Relaxed crystal structures

Hf3N4 (I-43d), relaxed in r2SCAN+rVV10:
{"group": "I-43d", "cell": {"a": 6.685}, "sites": [["Hf", "12a", 0.375, 0, 0.25], ["N", "16c", 0.0663, 0.0663, 0.0663]]}

Hf3Zr3N8 (R3), relaxed in r2SCAN+rVV10:
{"group": "R3", "cell": {"a": 9.506, "c": 5.82}, "sites": [["Hf", "9b", 0.8331, 0.0413, 0.4167], ["Zr", "9b", 0.1667, 0.4582, 0.5838], ["N", "3a", 0, 0, 0.1361], ["N", "3a", 0, 0, 0.6295], ["N", "9b", 0.8766, 0.2537, 0.6217], ["N", "9b", 0.3775, 0.2559, 0.124]]}

Hf3Zr3N8 (R-3m), relaxed in r2SCAN+rVV10:
{"group": "R-3m", "cell": {"a": 6.423, "c": 15.68}, "sites": [["Hf", "6c", 0, 0, 0.125], ["Hf", "3b", 0, 0, 0.5], ["Zr", "9e", 0.5, 0, 0], ["N", "6c", 0, 0, 0.2572], ["N", "18h", 0.1768, 0.8232, 0.0816]]}

Hf2TiN4 (Fd-3m), relaxed in r2SCAN+rVV10:
{"group": "Fd-3m", "origin": 2, "cell": {"a": 8.857}, "sites": [["Ti", "8a", 0.125, 0.125, 0.125], ["Hf", "16d", 0.5, 0.5, 0.5], ["N", "32e", 0.2536, 0.2536, 0.2536]]}

Hf2SnN4 (Fd-3m), relaxed in r2SCAN+rVV10:
{"group": "Fd-3m", "origin": 2, "cell": {"a": 9.034}, "sites": [["Sn", "8a", 0.125, 0.125, 0.125], ["Hf", "16d", 0.5, 0.5, 0.5], ["N", "32e", 0.2586, 0.2586, 0.2586]]}
